Relaxed point defects in AlGaP2 (Pmc21)

Each is one defect in a periodic cell, named by the atoms that it adds and removes. Nearby atoms may have rearranged, and its site needn't be the most stable one. Unless it was free, the lattice is the bulk crystal's, which may come from another functional.

One interstitial P atom (Al12Ga12P25, charge -2, atomic moments summing to 0.5 μB), relaxed in r2SCAN:
49
Lattice="3.8566 -6.6766 6.3476 3.8566 -6.6766 -6.3476 7.7132 6.6766 0" pbc="T T T"
P 5.83 -7.832 -3.976
P 3.967 -4.489 -3.967
P 7.768 -4.473 -4.023
P 9.693 -1.176 -4.014
Ga 5.872 -5.593 -3.176
Ga 9.698 -5.609 -3.229
Al 3.843 -2.251 -3.213
Al 11.592 -2.253 -3.186
Al 7.717 -2.22 -3.228
Ga 9.869 0.98 -3.103
P 9.635 -5.599 -0.864
P 7.706 -2.199 -0.86
P 5.78 1.127 -0.86
P 7.693 4.438 -0.871
P 7.719 -8.921 -0.819
P 5.844 -5.551 -0.801
P 3.86 -2.234 -0.832
P 11.562 -2.216 -0.814
P 9.707 1.109 -0.765
P 13.419 -5.482 -0.745
Ga 9.667 -7.808 -0.07
Ga 13.5 -7.761 -0.06
Ga 5.787 -1.097 -0.059
Al 3.846 2.214 -0.063
Al 7.728 2.224 -0.062
Al 7.677 -11.148 0.017
Ga 5.78 -7.783 -0.019
Al 3.907 -4.462 0.006
Ga 1.912 -1.163 -0.004
Al 7.785 -4.406 0.099
Ga 9.633 -1.103 0.089
Al 11.422 -4.4 0.18
P 9.519 -3.426 1.624
P 9.626 -7.803 2.313
P 5.874 -1.145 2.316
P 7.713 2.247 2.322
P 5.673 -7.975 2.354
P 3.879 -4.416 2.381
P 7.388 -4.679 2.452
P 11.849 -4.687 2.502
P 9.664 -0.841 2.473
Al 7.85 -2.342 3.02
Ga 9.633 -5.525 3.082
Al 11.392 -2.415 3.063
Ga 5.575 -5.818 3.242
Al 3.948 -2.217 3.155
Ga 9.649 1.313 3.239
P 7.743 -2.251 5.451
P 5.729 -5.614 5.587

One interstitial Ga atom (Al12Ga13P24, charge +3), loosely relaxed in r2SCAN:
49
Lattice="3.8566 -6.6766 6.3476 3.8566 -6.6766 -6.3476 7.7132 6.6766 0" pbc="T T T"
P 5.788 -7.819 -3.981
P 3.866 -4.463 -4.01
P 7.7 -4.485 -3.968
P 9.637 -1.162 -3.985
Ga 5.776 -5.608 -3.211
Ga 9.616 -5.578 -3.168
Al 3.87 -2.256 -3.155
Al 7.719 -2.272 -3.177
Al 11.585 -2.257 -3.204
Ga 9.771 1.013 -3.189
P 7.728 -8.906 -0.806
P 5.718 -5.634 -0.842
P 9.637 -5.56 -0.767
P 13.577 -5.631 -0.836
P 11.583 -2.256 -0.81
P 3.881 -2.231 -0.796
P 7.707 -2.246 -0.783
P 5.788 1.099 -0.763
P 9.631 1.16 -0.837
P 7.742 4.442 -0.777
Al 7.595 -4.528 -0.097
Al 11.677 -4.532 -0.118
Ga 9.651 -1.037 -0.117
Al 7.754 -11.129 -0.033
Ga 5.806 -7.827 -0.002
Ga 9.637 -7.803 0.035
Ga 13.518 -7.832 -0.004
Al 3.867 -4.444 -0.023
Ga 1.962 -1.124 0.004
Ga 5.776 -1.112 0.04
Al 3.864 2.22 0.011
Al 7.695 2.223 -0.005
Ga 9.631 -3.379 1.311
P 3.863 -4.467 2.344
P 11.539 -4.46 2.338
P 5.823 -7.816 2.356
P 9.648 -7.844 2.391
P 7.744 -4.45 2.365
P 9.654 -1.178 2.367
P 5.765 -1.12 2.398
P 7.693 2.181 2.363
Ga 5.677 -5.66 3.213
Al 3.847 -2.236 3.179
Al 11.649 -2.214 3.235
Ga 9.64 1.18 3.163
Ga 9.639 -5.692 3.259
Al 7.646 -2.198 3.25
P 5.82 -5.58 5.547
P 7.716 -2.225 5.585

One interstitial Ga atom (Al12Ga13P24, charge +1), loosely relaxed in r2SCAN:
49
Lattice="3.8566 -6.6766 6.3476 3.8566 -6.6766 -6.3476 7.7132 6.6766 0" pbc="T T T"
P 5.782 -7.79 -3.986
P 3.855 -4.472 -4.004
P 7.719 -4.468 -3.995
P 9.642 -1.122 -3.989
Ga 5.783 -5.571 -3.197
Ga 9.646 -5.569 -3.202
Al 3.847 -2.262 -3.196
Al 7.737 -2.253 -3.201
Al 11.571 -2.224 -3.197
Ga 9.655 1.098 -3.198
P 7.709 -8.897 -0.835
P 5.786 -5.554 -0.833
P 9.648 -5.558 -0.832
P 13.508 -5.534 -0.834
P 3.851 -2.218 -0.828
P 7.729 -2.219 -0.831
P 11.576 -2.212 -0.822
P 5.788 1.091 -0.822
P 9.667 1.125 -0.832
P 7.753 4.483 -0.826
Al 7.714 -11.115 -0.024
Ga 5.794 -7.771 -0.047
Ga 9.602 -7.769 -0.036
Ga 13.505 -7.721 0.002
Al 7.717 -4.451 -0.046
Al 3.869 -4.444 -0.028
Al 11.572 -4.442 -0.039
Ga 5.788 -1.157 -0.024
Ga 1.971 -1.068 0.009
Ga 9.652 -1.094 -0.04
Al 3.819 2.216 -0.005
Al 7.763 2.215 -0.001
P 9.645 -7.898 2.317
P 5.841 -7.766 2.321
P 3.862 -4.45 2.342
P 7.718 -4.463 2.34
P 11.583 -4.468 2.344
P 5.74 -1.104 2.332
P 9.65 -1.092 2.332
P 7.715 2.222 2.358
Ga 9.647 -5.724 3.063
Ga 5.781 -5.56 3.145
Al 3.839 -2.234 3.148
Al 7.653 -2.173 3.088
Al 11.652 -2.17 3.087
Ga 9.654 1.119 3.145
Ga 9.655 -3.368 4.29
P 5.773 -5.553 5.512
P 7.691 -2.196 5.516

One interstitial Ga atom (Al12Ga13P24, charge +2, atomic moments summing to 0.6 μB), loosely relaxed in r2SCAN:
49
Lattice="3.8566 -6.6766 6.3476 3.8566 -6.6766 -6.3476 7.7132 6.6766 0" pbc="T T T"
P 5.79 -7.821 -3.976
P 3.868 -4.472 -3.995
P 7.71 -4.488 -3.967
P 9.639 -1.154 -3.981
Ga 5.781 -5.607 -3.198
Ga 9.63 -5.596 -3.175
Al 3.865 -2.26 -3.163
Al 7.719 -2.266 -3.179
Al 11.579 -2.252 -3.196
Ga 9.722 1.043 -3.191
P 7.723 -8.917 -0.805
P 5.733 -5.621 -0.83
P 9.639 -5.587 -0.789
P 13.56 -5.612 -0.827
P 3.875 -2.229 -0.8
P 7.707 -2.236 -0.792
P 11.583 -2.247 -0.807
P 5.791 1.099 -0.772
P 9.641 1.172 -0.836
P 7.733 4.442 -0.782
Al 7.622 -4.523 -0.08
Al 11.654 -4.527 -0.089
Ga 9.651 -1.017 -0.104
Al 7.744 -11.136 -0.015
Ga 5.804 -7.822 0.001
Ga 9.638 -7.811 0.018
Ga 13.514 -7.819 -0.001
Al 3.87 -4.443 -0.013
Ga 1.953 -1.129 0.009
Ga 5.778 -1.118 0.024
Al 3.861 2.209 0.008
Al 7.702 2.223 -0.005
Ga 9.636 -3.366 1.274
P 5.815 -7.813 2.364
P 9.644 -7.847 2.38
P 3.864 -4.471 2.355
P 7.711 -4.479 2.372
P 11.575 -4.483 2.359
P 5.77 -1.138 2.386
P 9.652 -1.143 2.367
P 7.698 2.189 2.365
Ga 9.644 -5.68 3.236
Ga 5.715 -5.635 3.211
Al 3.85 -2.245 3.177
Al 7.661 -2.215 3.23
Al 11.637 -2.221 3.22
Ga 9.642 1.158 3.169
P 5.806 -5.585 5.556
P 7.72 -2.235 5.576

One interstitial Al atom (Al13Ga12P24, charge +3), loosely relaxed in r2SCAN:
49
Lattice="3.8566 -6.6766 6.3476 3.8566 -6.6766 -6.3476 7.7132 6.6766 0" pbc="T T T"
P 5.756 -7.794 -3.976
P 7.681 -4.455 -3.955
P 3.841 -4.432 -4.007
P 9.611 -1.119 -3.976
Ga 5.748 -5.583 -3.214
Ga 9.604 -5.544 -3.165
Al 7.71 -2.245 -3.158
Al 11.548 -2.221 -3.187
Ga 9.697 1.082 -3.222
Al 3.856 -2.226 -3.15
P 9.601 1.229 -0.858
P 7.705 -8.867 -0.8
P 5.666 -5.616 -0.845
P 13.571 -5.601 -0.846
P 3.864 -2.184 -0.789
P 11.54 -2.235 -0.773
P 5.777 1.126 -0.766
P 7.717 4.476 -0.787
P 9.614 -5.515 -0.747
P 7.722 -2.234 -0.742
Al 7.538 -4.539 -0.084
Al 11.682 -4.526 -0.106
Ga 9.641 -0.933 -0.103
Al 7.741 -11.091 -0.028
Ga 5.782 -7.802 0.027
Ga 9.628 -7.779 0.047
Ga 13.5 -7.801 0.004
Al 3.837 -4.395 -0.017
Ga 1.931 -1.082 0.005
Al 3.852 2.246 0.018
Al 7.668 2.267 0.004
Ga 5.765 -1.082 0.056
Al 9.596 -3.309 1.136
P 3.848 -4.435 2.349
P 7.745 -4.412 2.342
P 11.488 -4.41 2.319
P 9.632 -1.157 2.345
P 5.808 -7.777 2.378
P 9.64 -7.81 2.409
P 5.748 -1.093 2.414
P 7.679 2.221 2.375
Ga 5.697 -5.598 3.206
Ga 9.621 -5.642 3.247
Al 3.821 -2.204 3.183
Al 7.639 -2.177 3.239
Al 11.62 -2.181 3.219
Ga 9.627 1.191 3.152
P 5.804 -5.539 5.547
P 7.705 -2.198 5.582

One interstitial Al atom (Al13Ga12P24, charge +2, atomic moments summing to 0.5 μB), loosely relaxed in r2SCAN:
49
Lattice="3.8566 -6.6766 6.3476 3.8566 -6.6766 -6.3476 7.7132 6.6766 0" pbc="T T T"
P 5.765 -7.796 -3.976
P 7.688 -4.454 -3.958
P 3.842 -4.436 -3.996
P 9.617 -1.108 -3.966
Ga 5.752 -5.58 -3.208
Ga 9.61 -5.559 -3.165
Al 3.852 -2.226 -3.159
Al 7.704 -2.232 -3.166
Al 11.551 -2.22 -3.181
Ga 9.67 1.107 -3.202
P 7.697 -8.881 -0.802
P 5.689 -5.602 -0.839
P 13.554 -5.588 -0.831
P 9.616 -5.543 -0.77
P 3.858 -2.188 -0.795
P 7.711 -2.217 -0.766
P 11.543 -2.225 -0.778
P 5.776 1.13 -0.774
P 9.615 1.235 -0.842
P 7.703 4.477 -0.785
Al 7.574 -4.517 -0.082
Al 11.652 -4.514 -0.09
Ga 9.634 -0.936 -0.1
Al 7.731 -11.101 -0.014
Ga 5.776 -7.796 0.019
Ga 9.62 -7.782 0.02
Ga 13.49 -7.788 0.014
Al 3.849 -4.399 -0.007
Ga 1.925 -1.092 0.006
Ga 5.768 -1.087 0.029
Al 3.847 2.239 0.014
Al 7.674 2.264 0.006
Al 9.608 -3.303 1.175
P 7.713 -4.431 2.349
P 11.527 -4.432 2.336
P 5.8 -7.779 2.376
P 9.63 -7.807 2.387
P 3.854 -4.442 2.359
P 5.749 -1.104 2.392
P 9.633 -1.13 2.356
P 7.683 2.221 2.377
Ga 5.725 -5.589 3.207
Ga 9.622 -5.631 3.228
Al 3.828 -2.214 3.179
Al 7.645 -2.185 3.225
Al 11.614 -2.189 3.215
Ga 9.634 1.171 3.163
P 5.792 -5.547 5.556
P 7.704 -2.206 5.573

P in place of one Al atom (Al23Ga24P49, charge +2), relaxed in r2SCAN:
96
Lattice="0 -13.3532 0 11.5698 -6.6766 0 0 -6.6766 12.6952" pbc="T T T"
Al 7.723 -17.748 0.027
Ga 9.59 -14.482 0.041
Ga 5.762 -14.442 0.017
Al 3.856 -11.074 0.026
Al 7.715 -11.121 0
Ga 1.987 -7.802 0.042
Ga 5.812 -7.764 0.016
Ga 9.692 -7.82 0.039
Al -0.001 -4.476 0.012
Al 3.862 -4.45 -0.001
Ga 1.891 -1.138 0.036
P 0.003 -11.128 2.256
P 7.702 -17.789 2.379
P 1.936 -14.482 2.385
P 5.785 -14.463 2.382
P 9.629 -14.459 2.389
P 3.878 -11.115 2.38
P 7.714 -11.122 2.369
P 1.953 -7.781 2.389
P 5.79 -7.786 2.38
P 9.645 -7.807 2.387
P 0.003 -4.451 2.378
P 3.866 -4.45 2.368
Ga 9.597 -18.94 3.142
Ga 1.982 -12.261 3.142
Al 0.007 -8.849 3.136
Al 3.874 -15.583 3.186
Al 7.706 -15.566 3.195
Ga 5.804 -12.243 3.189
Ga 9.64 -12.222 3.176
Al 3.873 -8.891 3.197
Al 7.703 -8.903 3.185
Ga 5.778 -5.566 3.188
Ga 1.939 -5.545 3.176
Al 0.007 -2.228 3.184
P 9.656 -18.899 5.518
P 0.002 -15.566 5.546
P 1.921 -12.223 5.517
P 9.64 -12.232 5.544
P 0.002 -8.903 5.513
P 1.934 -5.556 5.543
P 5.785 -18.903 5.557
P 3.859 -15.568 5.557
P 7.712 -15.565 5.56
P 5.789 -12.228 5.558
P 3.863 -8.888 5.562
P 7.717 -8.891 5.556
Ga 9.647 -21.132 6.338
Al 3.854 -17.8 6.35
Al 7.718 -17.799 6.339
Ga 1.927 -14.456 6.337
Ga 9.645 -14.457 6.336
Al 0.003 -11.121 6.334
Al 3.857 -11.122 6.339
Ga 1.928 -7.781 6.337
Al 0.002 -4.449 6.302
Ga 5.784 -14.452 6.355
Al 7.72 -11.123 6.35
Ga 5.791 -7.775 6.354
P 5.784 -21.141 8.726
P 9.65 -21.142 8.725
P 0.004 -17.798 8.682
P 3.855 -17.803 8.736
P 7.722 -17.806 8.72
P 1.93 -14.464 8.724
P 5.793 -14.463 8.727
P 9.653 -14.464 8.723
P 0.003 -11.132 8.709
P 3.856 -11.132 8.721
P 7.723 -11.128 8.736
P 1.927 -7.784 8.725
Al 7.714 -22.242 9.507
Ga 1.906 -18.899 9.477
Ga 5.79 -18.917 9.523
Ga 9.649 -18.917 9.521
Al 0.007 -15.594 9.481
Al 3.864 -15.565 9.508
Al 7.721 -15.57 9.511
Ga 1.929 -12.24 9.522
Ga 5.789 -12.24 9.524
Ga 9.674 -12.226 9.474
Al 0.006 -8.904 9.505
Al 3.857 -8.896 9.512
P 7.688 -22.23 11.884
P 5.754 -18.894 11.897
P 9.65 -18.944 11.898
P 1.82 -18.85 11.934
P 0.007 -15.676 11.935
P 3.887 -15.556 11.885
P 7.744 -15.542 11.892
P 1.922 -12.262 11.899
P 5.828 -12.216 11.898
P 9.752 -12.183 11.93
P 0.008 -8.923 11.883
P 3.835 -8.87 11.892
P 11.566 -24.473 12.691

P in place of one Ga atom (Al24Ga23P49, charge +2), relaxed in r2SCAN:
96
Lattice="0 -13.3532 0 11.5698 -6.6766 0 0 -6.6766 12.6952" pbc="T T T"
Al 7.74 -17.786 0.012
Ga 5.787 -14.46 0.01
Ga 9.634 -14.398 0.042
Al 0.046 -11.158 0.028
Al 3.822 -11.153 0.028
Al 7.692 -11.108 0.014
Al 11.531 -11.146 0.027
Ga 9.647 -7.781 0.011
Ga 5.801 -7.722 0.043
Al 3.902 -4.465 0.027
Ga 1.929 -1.123 0.019
P 1.932 -7.784 2.254
P 7.717 -17.802 2.379
P 1.933 -14.466 2.383
P 5.795 -14.468 2.377
P 9.635 -14.454 2.39
P 0.003 -11.145 2.381
P 3.865 -11.144 2.381
P 7.716 -11.127 2.382
P 11.557 -11.122 2.381
P 5.806 -7.778 2.392
P 9.646 -7.787 2.378
P 3.881 -4.444 2.38
Al 11.538 -15.598 3.142
Al 3.9 -8.92 3.138
Ga 1.935 -5.503 3.149
Ga 9.633 -18.921 3.188
Al 3.866 -15.561 3.174
Al 7.709 -15.579 3.188
Ga 1.935 -12.244 3.187
Ga 5.802 -12.249 3.19
Ga 9.636 -12.232 3.204
Al 7.732 -8.902 3.187
Ga 5.801 -5.555 3.206
Al 0.003 -2.209 3.176
P 0.002 -15.57 5.545
P 3.863 -15.572 5.543
P 1.931 -12.228 5.549
P 0.017 -8.888 5.519
P 3.85 -8.889 5.515
P 1.931 -5.566 5.523
P 5.791 -18.903 5.568
P 9.645 -18.908 5.557
P 7.715 -15.566 5.558
P 5.789 -12.231 5.559
P 9.643 -12.227 5.565
P 7.72 -8.89 5.557
Al 3.856 -17.799 6.339
Ga 1.933 -14.459 6.306
Ga 9.648 -14.458 6.342
Al 0.005 -11.124 6.336
Al 3.858 -11.123 6.335
Ga 1.933 -7.783 6.34
Ga 5.785 -7.782 6.342
Al 0.006 -4.445 6.339
Ga 9.65 -21.135 6.355
Al 7.721 -17.796 6.353
Ga 5.783 -14.459 6.355
Al 7.713 -11.12 6.353
P 5.785 -21.146 8.722
P 9.654 -21.145 8.739
P 0.009 -17.8 8.726
P 3.858 -17.8 8.726
P 7.714 -17.802 8.727
P 1.934 -14.467 8.686
P 5.784 -14.465 8.74
P 9.654 -14.469 8.722
P 0.006 -11.128 8.726
P 3.86 -11.127 8.724
P 7.721 -11.124 8.727
P 1.934 -7.792 8.711
Al 7.719 -22.247 9.518
Ga 1.934 -18.922 9.509
Ga 5.789 -18.917 9.519
Ga 9.641 -18.913 9.512
Al 0.031 -15.561 9.483
Al 3.839 -15.56 9.483
Al 7.72 -15.571 9.517
Ga 1.935 -12.263 9.468
Ga 5.796 -12.234 9.514
Ga 9.648 -12.239 9.518
Al 0.011 -8.896 9.519
Al 3.858 -8.896 9.519
P 7.752 -22.233 11.896
P 1.936 -18.935 11.883
P 5.767 -18.887 11.895
P 9.619 -18.889 11.888
P 7.686 -15.556 11.895
P 0.106 -15.511 11.937
P 3.76 -15.505 11.936
P 1.934 -12.347 11.927
P 5.811 -12.213 11.889
P 9.669 -12.21 11.895
P 0.015 -8.923 11.896
P 3.847 -8.919 11.896
P 1.929 -14.46 12.691

Ga in place of one P atom (Al24Ga25P47, charge -2), relaxed in r2SCAN:
96
Lattice="0 -13.3532 0 11.5698 -6.6766 0 0 -6.6766 12.6952" pbc="T T T"
Ga 5.789 -14.471 0.01
Ga 9.655 -14.468 0.014
Ga 1.921 -14.448 0.016
Al 3.84 -11.144 0.015
Al 11.567 -11.123 0.005
Ga 1.904 -7.793 0.012
Ga 5.777 -7.794 0.008
Ga 9.638 -7.771 0.016
Al 7.718 -4.466 0.014
Ga 11.566 -17.784 2.336
P 7.679 -17.843 2.383
P 1.951 -14.495 2.382
P 5.799 -14.482 2.381
P 9.643 -14.439 2.386
P 3.882 -11.164 2.383
P 7.708 -11.136 2.367
P 1.928 -7.76 2.384
P 5.768 -7.805 2.379
P 9.606 -7.819 2.381
P 3.856 -4.452 2.366
P 0 -4.448 2.379
Ga 9.685 -18.9 3.161
Al 3.862 -15.587 3.155
Al 7.734 -15.605 3.152
Ga 5.796 -12.25 3.164
Ga 1.879 -12.222 3.161
Ga 9.632 -12.23 3.165
Al 0.001 -8.895 3.18
Al 3.835 -8.927 3.155
Al 7.701 -8.916 3.156
Al 11.564 -8.882 3.152
Ga 1.938 -5.553 3.166
Ga 5.765 -5.574 3.165
P 11.565 -22.246 5.54
P 5.778 -18.921 5.548
P 3.859 -15.577 5.537
P 7.717 -15.587 5.538
P 5.782 -12.247 5.545
P 9.635 -12.232 5.548
P 3.849 -8.911 5.542
P 7.706 -8.905 5.537
P 1.926 -5.557 5.548
P 9.612 -18.928 5.57
P 11.566 -15.551 5.569
P 1.951 -12.254 5.569
Al 3.857 -17.804 6.333
Al 11.567 -17.814 6.303
Ga 5.79 -14.476 6.343
Al 7.702 -11.13 6.333
Al 11.566 -11.122 6.338
Ga 5.775 -7.798 6.341
Ga 9.629 -21.135 6.351
Al 7.709 -17.818 6.353
Ga 1.932 -14.46 6.351
Ga 9.641 -14.466 6.351
Al 3.851 -11.144 6.354
Ga 1.921 -7.791 6.351
P 11.567 -24.497 8.71
P 5.785 -21.154 8.722
P 9.632 -21.158 8.722
P 3.864 -17.809 8.703
P 7.701 -17.81 8.729
P 11.566 -17.815 8.704
P 1.936 -14.482 8.721
P 5.778 -14.478 8.724
P 9.631 -14.485 8.72
P 3.863 -11.132 8.73
P 7.701 -11.133 8.703
P 1.935 -7.809 8.719
Al 7.713 -22.264 9.527
Ga 1.943 -18.935 9.508
Ga 5.78 -18.926 9.529
Ga 9.641 -18.924 9.519
Al -0.001 -15.576 9.502
Al 3.853 -15.588 9.532
Al 7.705 -15.582 9.529
Al 11.568 -15.586 9.515
Ga 9.621 -12.258 9.509
Ga 1.925 -12.247 9.516
Ga 5.785 -12.249 9.53
Al 3.86 -8.904 9.531
P 11.564 -22.238 11.846
P 7.718 -22.259 11.9
P 1.933 -18.917 11.851
P 5.779 -18.918 11.9
P 9.642 -18.912 11.894
P 3.847 -15.582 11.905
P 7.711 -15.578 11.898
P 11.565 -15.574 11.89
P 1.921 -12.237 11.891
P 5.779 -12.239 11.901
P 9.627 -12.239 11.852
P 3.853 -8.896 11.9
Al 11.565 -24.484 12.662
Al 7.711 -17.81 12.693
Al 3.848 -11.129 12.692
